Relaxed structures: amorphous Ge6Se60Te34

A learned potential made each cell by melting and quenching, and DFT then relaxed it at 0 K.

A cell of the glass, with its volume free (Ge6Se60Te34), relaxed in r2SCAN+rVV10:
100
Lattice="14.9464 0 0 0 14.9464 0 0 0 14.9464" pbc="T T T"
Se 12.193 6.69 0.107
Se 6.843 10.857 0.158
Se 2.056 3.188 0.289
Se 7.844 4.707 0.492
Se 4.03 13.397 0.51
Te 10.052 12.924 0.732
Te 8.428 7.251 0.809
Te 0.162 4.786 0.947
Te 14.053 0.833 0.966
Se 12.754 10.549 1.094
Te 6.317 14.254 1.222
Se 1.525 1.434 1.72
Te 13.385 8.199 1.744
Se 3.646 11.447 1.815
Se 8.918 1.51 2.014
Se 10.519 10.821 2.057
Se 1.856 6.968 2.199
Se 5.221 1.373 2.44
Te 1.195 12.359 2.546
Te 4.191 6.384 2.681
Se 9.814 7.236 2.897
Te 10.144 14.674 3.371
Ge 7.152 2.187 3.545
Se 13.614 13.627 3.459
Se 6.469 9.072 3.742
Se 3.93 4.03 4.038
Se 7.348 4.539 3.971
Se 8.105 13.25 4.127
Se 13.083 4.622 4.207
Te 1.474 3.78 4.307
Se 4.512 8.095 4.676
Se 13.973 9.851 4.702
Te 12.29 2.277 4.811
Te 8.255 7.687 4.936
Te 3.749 13.092 4.944
Te 1.38 11.146 5.037
Te 12.577 11.91 5.021
Te 14.4 0.707 5.665
Se 1.729 7.493 5.69
Se 7.346 1.45 5.804
Ge 7.782 3.763 6.222
Se 13.178 5.963 6.181
Te 5.839 11.608 6.181
Se 11.106 7.18 6.266
Se 9.433 10.833 6.37
Ge 8.751 13.109 6.432
Te 1.188 5.164 6.731
Se 10.064 3.835 6.963
Se 10.609 14.47 7.01
Se 2.969 14.359 7.051
Te 4.238 4.797 7.308
Se 13.811 12.448 7.359
Se 0.152 2.178 7.747
Te 3.003 8.438 7.779
Se 6.829 13.299 7.819
Se 6.797 4.852 8.037
Se 10.018 5.972 7.965
Se 0.779 9.788 7.971
Ge 11.698 12.833 8.377
Se 10.497 10.769 8.478
Se 7.696 8.929 8.808
Se 3.198 12.749 8.771
Se 13.03 2.145 8.892
Se 5.788 7.844 9.364
Se 3.016 1.874 9.532
Te 13.848 7.62 9.607
Te 1.065 11.704 9.661
Te 3.466 4.373 9.885
Se 8.555 0.562 10.127
Se 5.018 0.743 10.089
Se 4.305 9.61 10.27
Se 12.983 9.964 10.283
Te 10.012 2.633 10.424
Se 9.411 8.375 10.486
Se 12.1 13.539 10.61
Se 12.213 6.333 11.053
Te 8.692 6.058 11.184
Se 0.416 3.992 11.304
Te 13.753 2.124 11.422
Ge 9.914 14.061 11.446
Te 2.582 8.303 11.612
Se 8.305 12.323 11.712
Te 0.904 0.134 11.945
Se 6.375 3.561 12.112
Te 4.315 14.257 12.066
Se 6.975 7.326 12.755
Te 12.806 9.986 12.831
Se 9.832 2.49 12.967
Te 13.79 5.744 13.053
Se 0.042 11.187 13.311
Se 10.777 0.347 13.369
Se 4.285 1.232 13.727
Se 6.591 1.777 13.668
Ge 6.261 5.283 13.745
Se 14.724 13.606 13.742
Te 8.955 10.878 13.778
Te 2.822 9.648 13.985
Se 4.11 5.858 14.526
Se 13.454 3.051 14.707
Te 5.15 8.392 14.901

A cell of the glass, with its volume free (Ge6Se60Te34), relaxed in r2SCAN+rVV10:
100
Lattice="14.8177 0 0 0 14.8177 0 0 0 14.8177" pbc="T T T"
Se 10.965 0.393 0.101
Te 0.069 10.692 0.456
Se 3.856 10.773 0.531
Se 10.792 6.079 0.565
Se 5.513 6.985 0.88
Te 8.667 0.41 1.115
Ge 1.559 3.447 1.419
Te 0.792 7.743 1.766
Se 2.91 1.57 2.04
Se 11.703 11.972 2.023
Se 14.123 3.518 2.076
Se 2.86 5.262 2.253
Se 13.551 9.177 2.283
Te 6.208 11.259 2.291
Se 4.994 13.476 2.291
Se 9.666 7.125 2.474
Se 10.465 3.399 2.742
Te 2.074 11.456 3.133
Se 6.817 4.549 3.153
Te 9.861 10.439 3.174
Te 1.351 14.725 3.2
Se 12.851 0.28 3.627
Ge 9.097 5.106 3.577
Se 10.4 0.095 3.808
Se 8.217 12.27 3.757
Te 2.261 8.762 3.915
Ge 12.919 12.746 3.903
Ge 14.372 4.638 4.191
Se 12.888 6.524 4.224
Se 6.628 0.606 4.419
Te 5.822 8.348 4.423
Se 1.831 5.002 4.615
Ge 4.862 13.868 4.705
Se 9.92 2.121 4.795
Se 8.347 8.489 4.841
Se 0.182 12.058 4.841
Te 5.625 5.674 5.118
Se 2.926 0.061 5.624
Se 13.169 3.304 5.756
Se 9.47 5.181 5.949
Ge 11.86 5.285 5.971
Se 5.453 11.908 5.963
Se 11.698 12.631 5.982
Te 11.414 10.141 6.285
Te 6.471 1.902 6.611
Se 3.266 11.184 6.56
Se 0.124 8.433 6.78
Se 8.482 13.32 7.132
Te 8.798 9.889 7.299
Se 0.297 0.902 7.395
Te 8.83 0.922 7.7
Te 3.17 6.366 7.776
Se 3.58 3.84 7.89
Se 14.518 6.499 8.041
Se 12.161 6.32 8.098
Te 4.049 0.008 8.157
Se 14.665 10.293 8.221
Se 3.678 10.236 8.668
Se 12.386 10.129 8.753
Te 6.991 4.294 8.885
Te 1.483 14.051 8.943
Te 14.717 2.862 9.016
Se 11.843 0.553 9.164
Te 9.526 11.978 9.402
Se 4.938 7.153 9.457
Se 9.294 5.17 9.604
Se 11.067 2.505 10.142
Te 2.425 3.18 10.068
Se 8.586 7.276 10.425
Se 7.096 12.215 10.407
Te 2.592 11.427 10.746
Te 13.181 13.962 10.919
Te 6.613 9.954 11.35
Se 4.007 0.231 11.409
Te 6.022 3.618 11.365
Se 1.09 7.854 11.528
Se 14.166 9.492 11.527
Se 9.276 1.75 11.565
Se 14.575 5.913 11.64
Se 10.521 10.588 11.579
Te 4.44 6.087 11.728
Te 14.694 1.288 11.912
Se 4.47 12.78 11.886
Te 7.802 6.832 12.813
Te 10.487 12.701 12.909
Se 0.381 12.397 13.05
Te 9.614 3.587 13.28
Se 7.14 0.386 13.8
Se 1.459 3.514 13.829
Se 10.079 7.658 13.838
Te 13.141 9.101 13.812
Se 7.755 10.05 13.755
Se 14.494 5.252 13.866
Te 3.497 0.935 13.966
Se 5.785 2.26 14.32
Se 8.231 12.208 14.306
Te 0.464 14.617 14.285
Se 11.672 2.621 14.398
Se 4.258 5.228 14.737
Te 3.622 8.415 14.655

A cell of the glass, with its volume free (Ge6Se60Te34), relaxed in r2SCAN+rVV10:
100
Lattice="14.8248 0 0 0 14.8248 0 0 0 14.8248" pbc="T T T"
Te 2.571 2.878 0.082
Te 13.134 0.917 0.194
Se 6.912 11.286 0.391
Se 5.082 2.638 0.59
Se 9.886 0.484 1.258
Se 4.218 13.713 1.345
Se 0.464 0.346 1.737
Se 1.476 8.259 1.71
Se 7.891 1.546 1.838
Ge 10.002 6.331 1.773
Se 10.961 4.122 1.878
Se 7.703 5.691 1.994
Se 12.442 12.194 1.974
Ge 8.762 3.65 2.631
Te 1.583 3.294 2.825
Te 1.068 10.492 2.826
Te 6.89 10.707 2.994
Se 3.148 5.267 3.234
Se 10.678 8.065 3.23
Se 13.384 10.329 3.188
Se 4.366 10.558 3.196
Ge 1.33 6.82 3.648
Te 10.481 12.581 3.577
Se 14.068 5.789 3.705
Se 13.998 0.223 3.782
Te 3.15 1.03 3.945
Se 13.302 2.376 4.388
Se 4.976 7.67 4.52
Se 5.231 2.21 4.66
Se 8.57 3.669 5.029
Te 8.939 8.071 5.098
Te 4.365 13.288 5.538
Te 10.087 1.704 5.743
Te 0.266 3.834 5.658
Se 8.041 13.114 5.682
Se 1.704 7.82 5.752
Te 5.478 9.923 5.775
Te 11.919 13.477 5.814
Se 5.992 6.107 5.955
Te 1.743 12.612 6.184
Te 12.988 10.857 6.372
Te 10.139 6.05 6.535
Te 13.951 7.659 6.544
Se 8.087 0.416 6.706
Se 1.229 1.622 6.968
Se 4.229 5.018 7.129
Te 5.191 2.526 7.297
Se 9.148 11.848 7.368
Se 4.95 14.572 7.626
Se 2.034 10.62 7.738
Te 6.987 8.553 7.763
Se 11.21 7.963 7.915
Se 13.852 14.122 8.213
Se 7.383 10.975 8.654
Te 2.565 2.56 8.823
Se 12.229 10.842 8.834
Se 0.013 8.149 8.908
Se 8.35 4.411 9.221
Te 0.865 5.754 9.286
Te 13.187 1.406 9.478
Te 10.849 4.614 9.672
Se 3.852 6.612 9.892
Se 2.23 11.521 9.923
Se 7.659 0.847 10.144
Te 13.938 12.266 10.145
Se 10.074 0.643 10.204
Se 11.088 7.075 10.162
Se 4.474 10.738 10.464
Se 6.002 7.191 10.552
Se 13.941 4.589 10.732
Se 10.299 13.236 10.775
Se 4.596 14.504 10.895
Ge 7.694 3.014 11.07
Te 0.32 0.956 11.329
Se 5.415 3.507 11.576
Te 2.237 7.898 11.555
Se 13.805 9.915 11.86
Se 5.969 13.036 12.082
Se 8.16 9.585 12.261
Te 10.739 10.165 12.324
Ge 6.093 5.651 12.368
Se 4.106 9.452 12.419
Se 3.328 0.532 12.74
Se 8.416 5.808 12.796
Se 13.591 14.318 12.926
Se 8.942 3.479 13.07
Te 14.195 3.53 13.184
Se 11.701 6.153 13.311
Te 10.599 12.807 13.354
Te 1.54 12.749 13.502
Se 7.051 14.636 13.508
Te 2.387 5.562 13.598
Se 10.382 0.926 13.792
Te 0.052 10.48 14.063
Se 7.536 9.138 14.444
Ge 5.002 0.425 14.512
Se 13.718 5.7 14.472
Te 4.829 6.352 14.537
Te 3.829 11.613 14.714
Se 10.819 7.684 14.811

A cell of the glass, with its volume free (Ge6Se60Te34), relaxed in r2SCAN+rVV10:
100
Lattice="14.7761 0 0 0 14.7761 0 0 0 14.7761" pbc="T T T"
Se 10.901 12.177 0.293
Se 9.554 1.172 0.358
Te 13.913 9.17 0.434
Se 11.883 7.622 0.466
Ge 9.043 13.614 0.483
Se 2.778 3.631 0.603
Te 8.154 7.355 0.746
Se 5.797 1.64 1.534
Te 5.864 4.222 1.525
Se 3.534 13.789 1.617
Te 5.5 7.673 1.674
Te 9.576 4.694 1.844
Se 11.876 3.452 2.026
Ge 8.001 1.081 2.191
Se 0.985 6.491 2.319
Te 10.244 8.856 2.253
Se 2.412 8.388 2.406
Se 8.013 13.509 2.623
Se 2.129 4.476 2.743
Se 14.278 12.219 2.723
Se 0.465 1.295 2.87
Se 12.997 5.246 3.097
Te 2.647 11.967 3.206
Se 5.11 11.186 3.78
Ge 13.982 14.317 3.81
Se 11.867 0.552 3.861
Se 13.792 8.596 4.029
Te 12.454 10.662 4.041
Te 2.716 1.285 4.149
Se 8.649 2.269 4.198
Se 8.259 9.543 4.214
Se 9.934 5.891 4.331
Te 7.528 6.537 4.658
Te 5.991 4.077 4.803
Te 1.935 9.183 4.842
Se 4.119 5.824 5.134
Se 13.445 4.587 5.338
Te 10.677 13.567 5.398
Se 5.471 0.277 5.54
Se 4.494 9.651 5.467
Se 1.023 4.747 5.689
Te 8.069 0.469 5.91
Te 9.955 9.554 6.093
Se 14.609 14.116 6.104
Te 1.83 2.463 6.475
Se 12.872 12.697 6.679
Se 13.614 7.525 7.011
Se 3.601 12.259 6.963
Se 9.22 11.695 7.247
Te 10.675 3.53 7.376
Te 4.626 6.805 7.457
Se 0.766 10.731 7.69
Ge 5.068 0.458 7.871
Se 10.182 5.961 7.873
Se 7.813 5.978 7.987
Se 2.929 14.203 8.116
Se 13.647 9.501 8.312
Se 13.644 1.82 8.505
Se 5.188 2.691 8.657
Se 14.011 5.942 8.773
Te 3.319 10.356 8.766
Se 3.175 5.384 9.018
Te 6.555 9.65 9.103
Se 6.857 14.272 9.151
Te 10.92 11.464 9.633
Se 10.958 14.137 9.651
Se 14.381 14.75 9.657
Te 11.434 2.459 9.82
Te 1.279 6.815 9.956
Ge 6.57 1.634 10.292
Te 7.202 5.565 10.489
Se 5.539 7.855 10.512
Te 10.022 8.457 10.46
Te 1.33 3.232 10.689
Se 8.429 2.994 10.837
Se 1.551 0.808 10.986
Se 7.57 11.14 11.001
Se 11.86 5.229 11.129
Te 3.52 11.915 11.065
Te 0.609 11.77 11.286
Se 12.068 7.691 11.611
Se 12.48 11.217 11.806
Se 10.052 14.391 11.818
Se 5.255 1.083 12.208
Se 8.434 9.454 12.322
Te 4.214 3.377 12.443
Se 14.704 4.044 12.766
Ge 11.694 13.118 13.019
Se 11.642 4.212 13.239
Se 0.69 8.45 13.35
Se 13.531 14.58 13.43
Se 7.472 13.103 13.537
Te 9.137 4.597 13.649
Se 6.049 4.698 13.688
Se 2.607 6.988 13.746
Te 0.411 12.696 13.899
Se 4.497 8.301 14.084
Te 3.72 12.308 14.3
Te 0.637 2.457 14.546
Te 6.219 11.247 14.752

A cell of the glass, with its volume free (Ge6Se60Te34), relaxed in r2SCAN+rVV10:
100
Lattice="14.863 0 0 0 14.863 0 0 0 14.863" pbc="T T T"
Te 6.758 11.021 0.005
Se 13.24 4.242 0.125
Te 14.855 9.003 0.204
Se 10.762 10.56 0.497
Se 7.491 7.021 0.716
Se 6.194 1.16 0.759
Se 1.234 6.627 1.183
Se 9.669 12.497 1.22
Se 9.799 2.867 1.345
Te 13.203 14.042 1.281
Se 3.03 1.704 1.575
Se 1.683 10.55 1.607
Se 4.526 9.025 1.947
Se 2.061 14.431 1.943
Te 11.238 7.129 2.068
Se 1.547 3.442 2.209
Te 7.563 3.504 2.41
Ge 2.921 7.383 2.632
Se 6.35 7.721 2.721
Se 11.083 13.567 2.747
Se 12.841 8.991 2.885
Se 5.279 12.864 2.917
Te 6.73 0.135 3.028
Te 11.108 1.959 3.361
Se 4.24 5.598 3.536
Se 3.216 13.631 3.794
Te 1.067 10.498 4.02
Te 8.513 5.501 4.056
Te 12.901 3.811 4.197
Se 2.302 4.335 4.227
Se 7.761 11.167 4.153
Se 1.901 8.141 4.694
Te 13.536 13.195 4.857
Te 13.842 7.543 4.985
Se 9.833 10.435 5.084
Se 11.282 7 5.632
Se 1.104 1.31 5.733
Se 9.83 14.342 5.839
Se 12.061 0.084 6.135
Se 5.923 3.381 6.113
Ge 6.581 10.58 6.143
Se 4.251 11.05 6.053
Te 8.435 3.952 6.348
Se 11.805 4.762 6.284
Te 5.975 0.864 6.484
Se 7.161 8.253 6.555
Te 12.907 10.192 6.709
Te 0.695 13.785 6.669
Ge 9.799 12.12 6.789
Te 5.024 7.097 7.157
Se 0.75 2.913 7.39
Se 3.015 3.656 7.574
Se 0.028 6.565 7.555
Se 1.44 8.398 7.917
Te 7.464 12.293 7.913
Se 3.847 10.558 8.333
Se 11.611 11.848 8.256
Te 12.301 7.849 8.419
Se 6.409 1.054 8.956
Se 8.746 1.686 8.968
Se 11.866 2.504 8.952
Se 14.755 11.625 9.221
Se 10.065 8.855 9.362
Te 9.134 6.488 9.509
Se 2.542 14.324 9.558
Se 5.434 7.075 9.741
Se 3.8 3.586 9.787
Te 4.387 12.582 9.805
Se 12.492 4.536 9.933
Ge 0.573 9.421 9.914
Te 13.401 0.495 10
Te 3.299 5.992 10.518
Se 13.585 8.204 10.71
Te 7.402 10.556 10.845
Te 0.714 13.248 11.054
Se 10.662 5.355 11.221
Te 8.892 1.544 11.516
Se 2.341 9.719 11.48
Se 11.44 11.217 11.455
Te 9.246 12.514 11.481
Se 0.539 3.734 11.652
Ge 13.947 1.908 12.118
Te 6.229 14.492 12.189
Te 7.702 3.909 12.291
Se 5.276 3.026 12.783
Se 7.528 9.318 13.117
Te 2.007 7.981 13.37
Se 0.566 0.588 13.495
Te 11.863 2.69 13.52
Se 14.41 11.173 13.502
Se 4.12 13.816 13.455
Te 1.986 2.768 13.627
Ge 12.106 11.655 13.671
Se 13.31 6.218 13.766
Te 5.657 6.75 13.855
Se 11.986 14.026 13.931
Te 4.202 11.309 13.969
Se 7.749 0.018 14.269
Se 11.284 7.369 14.416
Se 4.659 4.472 14.575

A cell of the glass, with its volume free (Ge6Se60Te34), relaxed in r2SCAN+rVV10:
100
Lattice="14.8716 0 0 0 14.8716 0 0 0 14.8716" pbc="T T T"
Se 14.025 10.4 0.037
Se 12.715 5.035 0.192
Se 4.6 14.251 0.15
Te 13.207 7.679 0.287
Te 9.458 8.129 0.283
Se 3.343 3.213 0.397
Se 0.714 14.48 0.432
Se 6.805 2.469 0.651
Se 1.079 3.473 0.732
Te 3.683 10.178 0.668
Ge 9.088 3.114 0.837
Se 0.901 7.505 1.081
Se 8.123 13.913 1.189
Te 13.412 0.616 1.468
Te 5.6 6.225 1.515
Se 9.052 5.245 1.87
Se 3.682 7.976 1.993
Ge 11.437 5.273 2.161
Se 10.37 1.735 2.278
Te 14.55 11.033 2.434
Se 1.617 13.703 2.445
Te 0.937 5.394 2.454
Te 8.276 11.547 2.804
Te 6.498 1.305 2.917
Se 5.744 11.962 3.081
Se 12.022 7.288 3.239
Se 2.531 0.873 3.348
Te 12.333 12.176 3.517
Te 4.175 4.569 3.706
Se 0.434 1.857 3.761
Te 11.87 3.372 3.85
Se 6.431 3.443 4.343
Te 8.493 7.54 4.474
Se 3.037 10.138 4.454
Se 9.203 13.78 4.74
Se 5.32 10.306 4.809
Te 13.656 5.745 4.912
Se 8.542 10.027 5.028
Se 4.132 6.416 5.47
Se 10.144 1.045 5.625
Te 11.711 10.207 5.57
Se 2.111 12.012 5.587
Se 14.7 0.537 5.69
Se 14.092 9.271 5.831
Se 5.591 14.437 5.755
Se 0.833 4.126 6.248
Te 6.707 6.436 6.31
Se 7.567 13.277 6.337
Ge 0.599 10.832 6.972
Se 5.72 1.533 7.084
Se 12.318 6.42 7.052
Te 13.804 2.263 7.392
Te 11.582 0.236 7.518
Te 10.622 4.575 7.459
Se 14.154 12.675 7.71
Se 5.929 9.093 7.826
Se 1.34 5.643 7.967
Se 10.431 8.822 8.124
Se 5.045 11.249 8.405
Te 5.227 4.577 8.586
Se 1.535 9.379 8.613
Te 8.98 10.817 8.63
Te 8.747 6.424 8.883
Se 5.341 0.956 9.322
Se 10.24 1.247 9.475
Se 14.422 5.499 9.514
Se 10.679 12.529 9.552
Se 7.455 4.173 9.695
Ge 3.164 10.691 9.737
Se 3.034 1.462 9.843
Te 11.57 3.353 9.94
Ge 0.125 12.622 9.912
Se 4.336 6.438 10.09
Se 2.463 12.927 10.079
Te 6.479 7.886 10.268
Te 6.462 13.093 10.448
Se 14.127 10.734 11.011
Se 14.021 14.457 11.098
Te 0.295 3.822 11.284
Se 10.471 9.126 11.488
Se 3.803 9.428 11.638
Se 7.551 11.089 11.618
Te 11.413 6.853 11.885
Se 10.589 12.792 11.876
Se 7.545 14.721 12.233
Te 3.306 1.473 12.334
Se 7.181 6.126 12.463
Se 13.752 7.541 12.589
Se 1.518 5.563 12.748
Te 13.143 12.579 12.686
Te 11.927 2.272 13.096
Te 3.864 4.831 13.139
Se 3.289 13.796 13.13
Se 9.576 3.17 13.334
Te 1.939 9.97 13.417
Se 6.38 11.319 13.674
Se 10.185 10.055 13.753
Te 6.825 7.89 14.217
Ge 6.755 13.605 14.179
Te 11.584 14.687 14.378
